Relaxed structures from a DFT study of interstitial H at the coincidence interface of Al-terminated θ-CuAl2(001) with O-terminated α-quartz SiO2(0001)

They can include metastable forms and reference structures, such as a clean host or a free molecule. Learned potentials proposed many of the starting structures, and made any amorphous part.

A slab (Al60Cu30O60Si25, net moment 1.7 μB), relaxed in r2SCAN with the first 33 atoms held:
175
Lattice="6.0007 6.0007 0 -12.0015 6.0007 0 0 0 34.44" pbc="T T F"
Si 0.973 8.276 14.96
Si -8.948 5.575 15.169
Si -3.844 6.82 15.224
Si -0.735 3.488 15.343
Si -7.188 10.127 15.366
O -0.461 8.734 15.455
O -10.153 6.341 15.935
O -2.442 6.659 16.078
O 3.544 3.689 16.25
O -8.274 4.513 16.232
O -5.091 6.608 16.162
O 2.003 7.923 16.155
O 0.512 3.317 16.334
O -2.027 3.926 16.295
Al -1.923 8.589 16.326
O -5.868 10.186 16.315
Al -11.251 5.637 17.222
Cu -9.641 8.009 17.177
Al -3.192 2.905 17.411
Al -2.028 5.475 17.397
Cu 2.129 6.307 17.576
Al 0.736 4.32 17.81
Al -5.433 6.169 17.845
Al 3.356 4.197 17.956
Al -7.807 4.883 18.028
Cu -5.854 8.768 18.124
Cu 0.384 1.928 18.578
Cu -5.693 3.621 18.627
Al 4.371 6.695 18.581
Al -0.073 6.829 18.58
Al -7.758 7.617 18.769
Cu -3.624 4.786 19.001
Al -4.044 9.908 18.999
O -8.409 7.798 6.501
O -3.24 3.993 6.585
O -3.405 9.895 6.558
O -0.109 0.869 6.66
O 1.442 5.66 6.681
O -10.815 6.735 7.606
O -5.713 9.032 7.609
O -2.177 4.082 7.797
O 2.593 5.772 7.806
O -6.182 7.674 7.846
Si -4.054 9.255 7.854
Si -7.856 7.733 8.016
Si -3.772 4.017 8.114
Si -0.311 0.611 8.243
Si 1.071 5.369 8.227
O -3.485 7.802 8.32
O -4.427 2.725 8.775
O 0.781 3.906 8.789
O -4.459 5.315 8.757
O -8.241 6.398 8.836
O 5.221 5.236 8.866
O -8.24 8.995 8.966
O 0.259 6.468 9.098
O -3.847 10.263 9.138
O -0.779 1.783 9.237
Si -3.897 6.699 9.396
Si -7.518 10.161 9.796
Si -0.071 3.08 9.883
Si -8.98 5.409 9.857
Si 0.873 7.768 9.86
O -2.571 6.331 10.255
O -5.016 7.247 10.425
O -1.219 4.029 10.468
O 3.36 4.939 10.661
O -0.264 8.575 10.663
O -7.828 4.715 10.755
O -6.434 9.506 10.813
O -9.96 6.226 10.876
O 1.976 7.219 10.903
O 0.89 2.584 11.089
Si -1.957 5.225 11.233
Si -5.689 8.243 11.471
Si -6.93 3.704 11.596
Si 2.694 5.992 11.668
Si -10.476 7.35 11.911
O -3.156 4.474 12.023
O -0.922 5.994 12.208
O -6.746 7.351 12.321
O -5.782 4.549 12.371
O 1.582 5.14 12.509
O -4.551 8.818 12.473
O 3.787 6.699 12.614
O -1.902 8.984 12.702
O -9.266 7.924 12.842
O 0.398 0.72 12.906
Si -4.343 4.626 13.086
Si 0.26 5.695 13.261
Si -3.333 9.238 13.389
Si -7.788 7.761 13.476
Si -1.019 0.796 13.677
O -4.044 6.05 13.836
O -9.481 4.764 13.881
O 0.77 7.027 13.982
O -7.156 9.107 14.116
O -4.256 3.469 14.187
O -0.382 4.688 14.341
O -1.118 2.175 14.518
O -7.856 6.649 14.665
O 4.754 5.63 14.769
O -3.401 8.399 14.844
Cu -1.886 8.473 18.866
Cu -9.753 6.346 19.189
Cu -1.035 4.269 19.515
Cu -4.09 7.399 19.542
Cu 2.036 7.693 19.587
Cu -7.027 10.354 19.697
Al -2.117 6.316 20.629
Al 0.944 5.434 20.755
Al -6.023 8.333 20.85
Al -0.189 2.288 20.899
Al 2.867 3.498 20.921
Al -5.124 5.412 20.864
Al -0.109 8.396 20.877
Al -3.11 3.507 21.032
Al 3.9 6.301 21.072
Al -7.959 6.365 21.063
Al -2.882 9.222 21.11
Al -4.901 11.161 21.144
Cu -10.081 7.371 21.899
Cu -1.022 4.392 22.005
Cu 1.915 7.399 22.038
Cu -6.997 4.369 22.103
Cu -4.046 7.322 22.096
Cu -7.019 10.318 22.119
Al 1.008 3.382 23.193
Al -3.051 5.334 23.241
Al -0.076 6.393 23.222
Al -8.036 8.295 23.236
Al -0.097 0.411 23.265
Al -2.004 2.322 23.258
Al -4.99 3.435 23.293
Al -9.075 5.293 23.316
Al 2.879 5.277 23.32
Al -6.079 6.403 23.319
Al -4.989 9.364 23.325
Al -1.964 8.284 23.392
Cu -1.022 4.353 24.422
Cu -10.057 7.344 24.43
Cu 1.963 7.355 24.447
Cu -7.03 4.357 24.537
Cu -4.042 7.341 24.515
Cu -7.044 10.332 24.501
Al -0.089 2.296 25.599
Al -3.08 3.411 25.616
Al 2.895 3.375 25.639
Al 1.013 5.3 25.613
Al -1.971 6.383 25.637
Al 4.005 6.397 25.64
Al -4.986 5.297 25.698
Al -8.01 6.417 25.657
Al -6.102 8.301 25.691
Al -0.07 8.292 25.668
Al -3.096 9.405 25.708
Al -4.999 11.304 25.651
Cu -1.031 4.334 26.878
Cu -10.065 7.349 26.918
Cu 1.973 7.347 26.908
Cu -7.056 10.355 26.945
Cu -7.037 4.34 26.993
Cu -4.047 7.348 26.977
Al -0.131 0.429 27.884
Al -1.965 2.286 27.869
Al -4.911 3.431 27.892
Al 1.018 3.425 27.873
Al -9.133 5.287 27.909
Al -3.077 5.258 27.892
Al 2.852 5.264 27.874
Al -0.048 6.344 27.916
Al -6.183 6.477 27.895
Al -1.897 8.188 27.88
Al -8.03 8.31 27.921
Al -4.966 9.453 27.913

A slab (Al60Cu30HO60Si25, net moment 1.7 μB), relaxed in r2SCAN with the first 33 atoms held:
176
Lattice="6.0007 6.0007 0 -12.0015 6.0007 0 0 0 34.44" pbc="T T F"
Si 0.973 8.276 14.96
Si -8.948 5.575 15.169
Si -3.844 6.82 15.224
Si -0.735 3.488 15.343
Si -7.188 10.127 15.366
O -0.461 8.734 15.455
O -10.153 6.341 15.935
O -2.442 6.659 16.078
O 3.544 3.689 16.25
O -8.274 4.513 16.232
O -5.091 6.608 16.162
O 2.003 7.923 16.155
O 0.512 3.317 16.334
O -2.027 3.926 16.295
Al -1.923 8.589 16.326
O -5.868 10.186 16.315
Al -11.251 5.637 17.222
Cu -9.641 8.009 17.177
Al -3.192 2.905 17.411
Al -2.028 5.475 17.397
Cu 2.129 6.307 17.576
Al 0.736 4.32 17.81
Al -5.433 6.169 17.845
Al 3.356 4.197 17.956
Al -7.807 4.883 18.028
Cu -5.854 8.768 18.124
Cu 0.384 1.928 18.578
Cu -5.693 3.621 18.627
Al 4.371 6.695 18.581
Al -0.073 6.829 18.58
Al -7.758 7.617 18.769
Cu -3.624 4.786 19.001
Al -4.044 9.908 18.999
O -8.61 7.804 6.536
O -3.501 9.715 6.5
O -0.25 0.681 6.573
O -3.267 3.974 6.569
O 1.54 5.708 6.671
O -10.897 6.512 7.412
O -6.266 7.831 7.608
O -2.168 4.128 7.742
O 2.667 5.836 7.817
Si -4.074 9.254 7.904
Si -7.908 7.768 7.986
Si -3.748 4.032 8.113
O -5.752 9.103 8.078
Si -0.337 0.578 8.184
Si 1.139 5.426 8.213
O -3.459 7.805 8.329
O -4.453 5.331 8.738
O -4.339 2.749 8.845
O 0.855 3.969 8.789
O -8.24 6.42 8.81
O 5.197 5.306 8.99
O -8.239 8.998 8.995
O -0.683 1.849 9.095
O 0.289 6.519 9.052
O -3.819 10.293 9.146
Si -3.896 6.704 9.4
Si -0.029 3.115 9.834
Si -7.514 10.152 9.838
Si -8.952 5.438 9.856
Si 0.897 7.782 9.876
O -2.595 6.331 10.291
O -1.212 4.039 10.402
O -5.057 7.264 10.377
O -7.792 4.75 10.749
O 3.325 4.895 10.693
O -0.261 8.588 10.65
O -9.931 6.253 10.875
O 1.948 7.181 10.942
O -6.457 9.519 10.896
O 0.882 2.593 11.069
Si -1.937 5.208 11.223
Si -5.686 8.237 11.476
Si -6.907 3.725 11.588
Si 2.693 5.963 11.698
Si -10.465 7.374 11.901
O -3.103 4.442 12.048
O -0.881 5.971 12.179
O -5.737 4.554 12.347
O -6.723 7.332 12.34
O -4.511 8.783 12.453
O 1.608 5.115 12.575
O 3.805 6.693 12.606
O -1.877 9.015 12.703
O -9.252 7.948 12.829
O 0.415 0.741 12.903
Si -4.311 4.619 13.086
Si 0.268 5.689 13.272
Si -3.317 9.238 13.384
Si -7.78 7.762 13.474
Si -1.005 0.797 13.672
O -4.025 6.044 13.836
O -9.487 4.76 13.883
O 0.761 7.035 13.976
O -7.145 9.104 14.12
O -4.251 3.468 14.194
O -0.402 4.703 14.353
O -1.113 2.177 14.514
O -7.862 6.651 14.662
O 4.767 5.63 14.765
O -3.392 8.397 14.839
Cu -1.885 8.473 18.871
Cu -9.753 6.348 19.191
Cu -1.039 4.275 19.514
Cu -4.089 7.397 19.541
Cu 2.036 7.691 19.588
Cu -7.027 10.352 19.693
Al -2.12 6.315 20.637
Al 0.937 5.434 20.762
Al -6.027 8.327 20.849
Al -0.201 2.29 20.895
Al 2.859 3.499 20.905
Al -5.129 5.412 20.86
Al -0.111 8.4 20.877
Al -3.113 3.505 21.03
Al 3.892 6.306 21.068
Al -7.955 6.358 21.058
Al -2.886 9.221 21.11
Al -4.904 11.158 21.137
Cu -10.085 7.371 21.878
Cu -1.031 4.391 22.013
Cu 1.906 7.401 22.045
Cu -7 4.364 22.109
Cu -4.047 7.318 22.102
Cu -7.025 10.318 22.107
Al -0.105 0.413 23.242
Al 1.004 3.383 23.177
Al -3.064 5.325 23.242
Al -0.08 6.387 23.223
Al -8.038 8.291 23.211
Al -2.01 2.321 23.254
Al -4.989 3.439 23.295
Al -9.08 5.287 23.303
Al 2.868 5.277 23.308
Al -6.082 6.4 23.31
Al -4.993 9.361 23.316
Al -1.977 8.287 23.386
Cu -1.031 4.34 24.436
Cu -10.062 7.343 24.399
Cu -7.035 4.36 24.545
Cu -4.053 7.335 24.527
Cu 1.968 7.355 24.459
Cu -7.05 10.327 24.476
Al -0.084 2.282 25.58
Al -3.085 3.403 25.647
Al 2.886 3.374 25.608
Al 1.01 5.294 25.617
Al -8.023 6.424 25.638
Al -1.951 6.392 25.58
Al 4.014 6.381 25.624
Al -0.091 8.268 25.605
Al -5.006 11.304 25.615
Al -5.008 5.307 25.717
Al -6.119 8.304 25.675
Al -3.112 9.411 25.714
Cu -1.045 4.312 26.904
Cu -10.07 7.355 26.874
Cu 1.991 7.352 26.93
Cu -7.067 10.346 26.906
Cu -7.058 4.357 27.005
Cu -4.076 7.357 26.995
Al -1.833 2.146 27.806
Al -5.004 3.368 27.812
Al -3.041 5.329 27.805
Al -0.014 0.301 27.936
Al 1.028 3.417 27.857
Al -9.161 5.315 27.897
Al 2.863 5.254 27.865
Al -0.047 6.343 27.907
Al -6.273 6.551 27.869
Al -1.895 8.179 27.854
Al -8.109 8.375 27.937
Al -4.992 9.474 27.899
H -3.998 4.329 28.888

A slab (Al60Cu30HO60Si25, net moment 1.7 μB), relaxed in r2SCAN with the first 33 atoms held:
176
Lattice="6.0007 6.0007 0 -12.0015 6.0007 0 0 0 34.44" pbc="T T F"
Si 0.973 8.276 14.96
Si -8.948 5.575 15.169
Si -3.844 6.82 15.224
Si -0.735 3.488 15.343
Si -7.188 10.127 15.366
O -0.461 8.734 15.455
O -10.153 6.341 15.935
O -2.442 6.659 16.078
O 3.544 3.689 16.25
O -8.274 4.513 16.232
O -5.091 6.608 16.162
O 2.003 7.923 16.155
O 0.512 3.317 16.334
O -2.027 3.926 16.295
Al -1.923 8.589 16.326
O -5.868 10.186 16.315
Al -11.251 5.637 17.222
Cu -9.641 8.009 17.177
Al -3.192 2.905 17.411
Al -2.028 5.475 17.397
Cu 2.129 6.307 17.576
Al 0.736 4.32 17.81
Al -5.433 6.169 17.845
Al 3.356 4.197 17.956
Al -7.807 4.883 18.028
Cu -5.854 8.768 18.124
Cu 0.384 1.928 18.578
Cu -5.693 3.621 18.627
Al 4.371 6.695 18.581
Al -0.073 6.829 18.58
Al -7.758 7.617 18.769
Cu -3.624 4.786 19.001
Al -4.044 9.908 18.999
O -8.613 7.804 6.537
O -3.503 9.713 6.497
O -0.251 0.681 6.574
O -3.263 3.973 6.568
O 1.549 5.706 6.676
O -10.898 6.512 7.412
O -6.268 7.832 7.603
O -2.165 4.127 7.742
O 2.672 5.836 7.825
Si -4.075 9.255 7.902
Si -7.909 7.77 7.985
Si -3.745 4.032 8.112
O -5.753 9.103 8.077
Si -0.336 0.579 8.185
Si 1.142 5.426 8.216
O -3.46 7.807 8.33
O -4.451 5.332 8.735
O -4.338 2.75 8.846
O 0.857 3.969 8.792
O -8.236 6.423 8.815
O 5.201 5.307 8.993
O -8.24 9.002 8.992
O -0.683 1.849 9.096
O 0.29 6.519 9.052
O -3.82 10.298 9.142
Si -3.895 6.705 9.399
Si -0.029 3.115 9.836
Si -7.514 10.153 9.839
Si -8.952 5.439 9.856
Si 0.898 7.782 9.876
O -2.595 6.331 10.291
O -1.213 4.039 10.401
O -5.057 7.263 10.376
O -0.26 8.588 10.65
O 3.325 4.896 10.692
O -7.796 4.748 10.75
O -9.932 6.254 10.874
O 1.949 7.183 10.943
O -6.459 9.517 10.897
O 0.879 2.593 11.072
Si -1.937 5.209 11.223
Si -5.686 8.236 11.476
Si -6.907 3.725 11.588
Si 2.694 5.964 11.697
Si -10.466 7.373 11.903
O -3.103 4.443 12.048
O -0.88 5.971 12.178
O -5.737 4.554 12.345
O -6.722 7.331 12.341
O -4.509 8.783 12.451
O 1.609 5.116 12.575
O 3.807 6.694 12.605
O -1.875 9.014 12.704
O -9.251 7.948 12.828
O 0.417 0.74 12.905
Si -4.311 4.619 13.085
Si 0.269 5.689 13.272
Si -3.316 9.238 13.383
Si -7.779 7.762 13.474
Si -1.004 0.797 13.673
O -4.025 6.045 13.836
O -9.486 4.76 13.883
O 0.761 7.034 13.977
O -7.144 9.104 14.12
O -4.252 3.468 14.193
O -0.401 4.702 14.352
O -1.113 2.176 14.515
O -7.862 6.651 14.663
O 4.766 5.63 14.765
O -3.392 8.397 14.838
Cu -1.887 8.474 18.867
Cu -9.752 6.345 19.19
Cu -1.037 4.268 19.513
Cu -4.09 7.398 19.541
Cu 2.037 7.696 19.586
Cu -7.028 10.352 19.7
Al -2.117 6.316 20.633
Al 0.945 5.431 20.756
Al -0.187 2.289 20.898
Al 2.866 3.497 20.92
Al -5.12 5.408 20.869
Al -6.021 8.332 20.851
Al -0.114 8.392 20.878
Al -3.11 3.508 21.03
Al 3.904 6.302 21.071
Al -7.958 6.366 21.062
Al -2.889 9.222 21.111
Al -4.903 11.161 21.144
Cu -10.081 7.371 21.899
Cu -1.022 4.387 22.009
Cu 1.917 7.398 22.038
Cu -6.999 4.367 22.102
Cu -4.048 7.32 22.099
Cu -7.019 10.317 22.122
Al 1.009 3.38 23.189
Al -3.053 5.33 23.234
Al -0.085 6.398 23.205
Al -8.037 8.294 23.235
Al -0.096 0.411 23.265
Al -2.001 2.319 23.254
Al -4.987 3.436 23.282
Al -9.077 5.295 23.309
Al 2.886 5.274 23.311
Al -6.082 6.405 23.315
Al -4.99 9.362 23.321
Al -1.958 8.272 23.379
Cu -1.025 4.357 24.427
Cu -10.059 7.346 24.432
Cu 1.958 7.353 24.445
Cu -7.03 4.349 24.536
Cu -4.035 7.337 24.52
Cu -7.042 10.329 24.503
Al 1.05 5.258 25.546
Al -0.089 2.295 25.606
Al -3.077 3.405 25.605
Al 2.918 3.355 25.648
Al -1.968 6.381 25.644
Al 4.011 6.397 25.638
Al -3.138 9.442 25.642
Al -4.99 5.295 25.683
Al -8.009 6.418 25.658
Al -6.102 8.299 25.695
Al -0.072 8.285 25.662
Al -5.019 11.325 25.659
Cu -1.033 4.34 26.886
Cu -10.064 7.348 26.929
Cu 1.971 7.345 26.9
Cu -7.036 4.337 26.984
Cu -4.039 7.342 26.977
Cu -7.05 10.351 26.953
Al -3.119 5.216 27.848
Al 0.024 6.284 27.825
Al -1.953 8.254 27.79
Al -0.14 0.436 27.891
Al -1.969 2.287 27.867
Al -4.91 3.432 27.859
Al 1.027 3.429 27.866
Al -9.129 5.284 27.904
Al 2.864 5.267 27.869
Al -6.177 6.469 27.892
Al -8.019 8.298 27.929
Al -4.955 9.45 27.908
H -0.969 7.266 28.892

A slab (Al60Cu30HO60Si25, net moment 0.5 μB), relaxed in r2SCAN with the first 33 atoms held:
176
Lattice="6.0007 6.0007 0 -12.0015 6.0007 0 0 0 34.44" pbc="T T F"
Si 0.973 8.276 14.96
Si -8.948 5.575 15.169
Si -3.844 6.82 15.224
Si -0.735 3.488 15.343
Si -7.188 10.127 15.366
O -0.461 8.734 15.455
O -10.153 6.341 15.935
O -2.442 6.659 16.078
O 3.544 3.689 16.25
O -8.274 4.513 16.232
O -5.091 6.608 16.162
O 2.003 7.923 16.155
O 0.512 3.317 16.334
O -2.027 3.926 16.295
Al -1.923 8.589 16.326
O -5.868 10.186 16.315
Al -11.251 5.637 17.222
Cu -9.641 8.009 17.177
Al -3.192 2.905 17.411
Al -2.028 5.475 17.397
Cu 2.129 6.307 17.576
Al 0.736 4.32 17.81
Al -5.433 6.169 17.845
Al 3.356 4.197 17.956
Al -7.807 4.883 18.028
Cu -5.854 8.768 18.124
Cu 0.384 1.928 18.578
Cu -5.693 3.621 18.627
Al 4.371 6.695 18.581
Al -0.073 6.829 18.58
Al -7.758 7.617 18.769
Cu -3.624 4.786 19.001
Al -4.044 9.908 18.999
H -4.415 10.437 6.016
O -3.907 9.708 6.396
O -3.423 4.074 6.487
O -0.087 0.335 6.582
O 1.585 5.652 6.707
O -9.441 7.523 7.419
O -6.612 7.973 7.505
O -2.268 4.216 7.608
O 2.704 5.866 7.849
Si -4.263 9.274 7.891
Si 0.019 0.667 8.117
Si -3.823 4.096 8.055
O -5.929 9.127 8.132
O -3.572 7.85 8.248
Si 1.186 5.448 8.262
Si -8.068 7.814 8.344
O -10.325 6.996 8.501
O -4.509 5.39 8.716
O -0.692 1.956 8.843
O -4.409 2.82 8.797
O 0.92 4.024 8.905
O 0.304 6.557 9.049
O -3.774 10.357 9.003
O -6.469 11.446 9.082
O -8.228 9.182 9.171
O -7.954 6.488 9.267
Si -3.912 6.746 9.368
Si -0.066 3.091 9.783
Si -8.997 5.434 9.934
Si 0.897 7.832 9.857
Si -7.324 10.338 9.869
O -2.579 6.353 10.203
O -1.26 4.021 10.357
O -5.029 7.318 10.384
O 3.541 5.133 10.715
O -0.264 8.58 10.681
O -7.992 4.549 10.853
O 1.992 7.289 10.904
O -6.336 9.613 10.944
O -9.998 6.127 11.014
O 0.759 2.486 11.053
Si -1.961 5.215 11.164
Si -5.671 8.268 11.499
Si -6.946 3.667 11.647
Si 2.72 6.081 11.685
Si -10.534 7.332 11.928
O -3.172 4.498 11.978
O -0.915 5.953 12.157
O -6.766 7.375 12.304
O -5.795 4.57 12.362
O 1.599 5.176 12.465
O -4.489 8.72 12.516
O 3.713 6.819 12.714
O -9.306 7.958 12.822
O -1.835 8.926 12.814
O 0.367 0.73 12.97
Si -4.344 4.627 13.062
Si 0.262 5.686 13.228
Si -7.823 7.78 13.45
Si -3.297 9.216 13.42
Si -1.052 0.81 13.721
O -4.031 6.034 13.846
O -9.475 4.745 13.89
O 0.735 7.008 14.001
O -7.17 9.11 14.115
O -4.26 3.452 14.155
O -0.368 4.649 14.3
O -1.142 2.154 14.601
O -7.882 6.663 14.642
O 4.723 5.627 14.792
O -3.403 8.405 14.891
Cu -1.885 8.473 18.874
Cu -9.754 6.348 19.191
Cu -1.035 4.271 19.516
Cu -4.09 7.399 19.544
Cu 2.037 7.692 19.588
Cu -7.027 10.353 19.698
Al -2.118 6.317 20.629
Al 0.946 5.434 20.757
Al -6.023 8.333 20.85
Al -0.19 2.288 20.898
Al 2.867 3.496 20.921
Al -5.124 5.412 20.864
Al -0.108 8.396 20.878
Al -3.111 3.507 21.032
Al 3.901 6.3 21.072
Al -7.959 6.365 21.064
Al -2.886 9.224 21.113
Al -4.903 11.161 21.143
Cu -10.082 7.371 21.899
Cu -1.022 4.392 22.006
Cu 1.915 7.399 22.04
Cu -6.997 4.368 22.103
Cu -4.047 7.322 22.097
Cu -7.02 10.317 22.12
Al 1.008 3.382 23.193
Al -3.051 5.334 23.243
Al -0.076 6.392 23.223
Al -8.037 8.294 23.236
Al -0.098 0.41 23.266
Al -2.004 2.322 23.259
Al -4.99 3.434 23.295
Al -9.076 5.293 23.316
Al 2.878 5.277 23.32
Al -6.08 6.402 23.32
Al -4.99 9.364 23.326
Al -1.965 8.283 23.393
Cu -1.022 4.352 24.423
Cu -10.058 7.344 24.43
Cu 1.962 7.355 24.449
Cu -7.03 4.357 24.539
Cu -4.043 7.34 24.517
Cu -7.045 10.331 24.501
Al -0.089 2.296 25.6
Al -3.08 3.411 25.617
Al 2.894 3.375 25.639
Al 1.012 5.299 25.614
Al -1.971 6.382 25.638
Al 4.005 6.397 25.641
Al -4.987 5.296 25.699
Al -8.011 6.416 25.657
Al -6.103 8.301 25.692
Al -0.071 8.292 25.67
Al -3.096 9.405 25.709
Al -5 11.304 25.651
Cu -1.032 4.334 26.88
Cu -10.065 7.349 26.918
Cu 1.972 7.347 26.91
Cu -7.056 10.355 26.946
Cu -7.037 4.34 26.995
Cu -4.047 7.347 26.978
Al -0.131 0.429 27.884
Al -1.965 2.286 27.869
Al -4.911 3.431 27.894
Al 1.017 3.423 27.874
Al -9.134 5.286 27.909
Al -3.077 5.259 27.893
Al 2.851 5.263 27.874
Al -0.049 6.343 27.917
Al -6.185 6.478 27.895
Al -1.898 8.188 27.881
Al -8.031 8.311 27.922
Al -4.967 9.453 27.913

A slab (Al60Cu30O60Si25, net moment 1.6 μB), relaxed in r2SCAN with the first 33 atoms held:
175
Lattice="6.0007 6.0007 0 -12.0015 6.0007 0 0 0 34.44" pbc="T T F"
Si 0.973 8.276 14.96
Si -8.948 5.575 15.169
Si -3.844 6.82 15.224
Si -0.735 3.488 15.343
Si -7.188 10.127 15.366
O -0.461 8.734 15.455
O -10.153 6.341 15.935
O -2.442 6.659 16.078
O 3.544 3.689 16.25
O -8.274 4.513 16.232
O -5.091 6.608 16.162
O 2.003 7.923 16.155
O 0.512 3.317 16.334
O -2.027 3.926 16.295
Al -1.923 8.589 16.326
O -5.868 10.186 16.315
Al -11.251 5.637 17.222
Cu -9.641 8.009 17.177
Al -3.192 2.905 17.411
Al -2.028 5.475 17.397
Cu 2.129 6.307 17.576
Al 0.736 4.32 17.81
Al -5.433 6.169 17.845
Al 3.356 4.197 17.956
Al -7.807 4.883 18.028
Cu -5.854 8.768 18.124
Cu 0.384 1.928 18.578
Cu -5.693 3.621 18.627
Al 4.371 6.695 18.581
Al -0.073 6.829 18.58
Al -7.758 7.617 18.769
Cu -3.624 4.786 19.001
Al -4.044 9.908 18.999
O -3.972 9.777 6.424
O -0.566 0.77 6.531
O -3.332 4.098 6.542
O 1.524 5.665 6.701
O -9.63 7.673 7.428
O -6.701 7.908 7.474
O -2.228 4.197 7.717
O 2.657 5.875 7.832
Si -4.292 9.211 7.866
O -5.986 9.063 8.035
Si -0.115 0.695 8.08
Si -3.804 4.068 8.089
O -10.426 6.607 8.065
O -3.622 7.769 8.23
Si 1.143 5.457 8.259
Si -8.18 7.791 8.29
O -4.415 2.763 8.758
O -4.517 5.324 8.789
O 0.908 4.03 8.913
O -6.558 11.385 8.919
O -0.642 1.932 8.981
O -8.113 6.422 9.136
O 0.262 6.547 9.069
O -3.836 10.2 9.107
O -8.273 9.143 9.155
Si -3.936 6.714 9.388
Si -7.368 10.319 9.814
Si -0.044 3.13 9.853
Si -9.062 5.362 9.918
Si 0.869 7.833 9.853
O -2.596 6.368 10.237
O -1.249 4.043 10.405
O -5.061 7.306 10.382
O 3.527 5.156 10.663
O -0.282 8.621 10.651
O -7.992 4.619 10.883
O -10.066 6.155 10.929
O 1.963 7.298 10.909
O -6.358 9.62 10.886
O 0.812 2.548 11.102
Si -1.971 5.237 11.196
Si -5.684 8.289 11.476
Si -6.958 3.689 11.644
Si 2.711 6.085 11.665
Si -10.533 7.326 11.927
O -3.175 4.496 11.992
O -0.923 5.981 12.181
O -6.766 7.395 12.294
O -5.802 4.573 12.371
O 1.594 5.176 12.446
O -4.504 8.761 12.486
O 3.714 6.808 12.693
O -9.298 7.908 12.828
O -1.85 8.929 12.794
O 0.356 0.72 12.949
Si -4.352 4.63 13.071
Si 0.268 5.688 13.231
Si -3.309 9.221 13.41
Si -7.813 7.769 13.457
Si -1.058 0.808 13.712
O -4.038 6.042 13.842
O -9.476 4.751 13.885
O 0.753 7.005 14.001
O -7.175 9.109 14.114
O -4.263 3.457 14.16
O -0.361 4.647 14.297
O -1.14 2.158 14.585
O -7.865 6.652 14.647
O 4.72 5.625 14.783
O -3.409 8.403 14.876
Cu -1.885 8.473 18.87
Cu -9.754 6.347 19.19
Cu -1.035 4.27 19.516
Cu -4.09 7.399 19.543
Cu 2.037 7.693 19.587
Cu -7.027 10.353 19.697
Al -2.117 6.317 20.629
Al 0.945 5.434 20.756
Al -6.023 8.333 20.85
Al -0.19 2.288 20.899
Al 2.867 3.498 20.921
Al -5.124 5.412 20.864
Al -0.108 8.396 20.878
Al -3.11 3.507 21.032
Al 3.901 6.301 21.072
Al -7.959 6.365 21.063
Al -2.884 9.223 21.112
Al -4.902 11.162 21.144
Cu -10.082 7.371 21.899
Cu -1.022 4.392 22.006
Cu 1.915 7.399 22.039
Cu -6.997 4.368 22.103
Cu -4.046 7.322 22.097
Cu -7.019 10.317 22.119
Al 1.008 3.382 23.193
Al -3.051 5.334 23.242
Al -0.076 6.393 23.223
Al -8.036 8.295 23.236
Al -0.097 0.411 23.266
Al -2.004 2.322 23.259
Al -4.99 3.435 23.294
Al -9.075 5.293 23.316
Al 2.879 5.277 23.32
Al -6.079 6.403 23.32
Al -4.989 9.365 23.326
Al -1.964 8.284 23.393
Cu -1.022 4.353 24.422
Cu -10.057 7.345 24.43
Cu 1.963 7.356 24.448
Cu -7.03 4.357 24.538
Cu -4.042 7.341 24.516
Cu -7.044 10.332 24.501
Al -0.089 2.296 25.599
Al -3.08 3.411 25.616
Al 2.894 3.375 25.639
Al 1.013 5.3 25.613
Al -1.971 6.383 25.638
Al 4.005 6.397 25.64
Al -4.986 5.297 25.699
Al -8.01 6.417 25.657
Al -6.102 8.301 25.691
Al -0.07 8.293 25.669
Al -3.096 9.405 25.708
Al -4.999 11.304 25.651
Cu -1.031 4.335 26.879
Cu -10.065 7.349 26.918
Cu 1.973 7.347 26.909
Cu -7.056 10.355 26.945
Cu -7.037 4.341 26.994
Cu -4.047 7.348 26.977
Al -0.131 0.43 27.884
Al -1.965 2.287 27.869
Al -4.911 3.431 27.893
Al 1.017 3.424 27.873
Al -9.133 5.287 27.909
Al -3.077 5.259 27.892
Al 2.852 5.263 27.874
Al -0.048 6.344 27.917
Al -6.184 6.478 27.895
Al -1.897 8.188 27.88
Al -8.03 8.311 27.921
Al -4.966 9.453 27.913
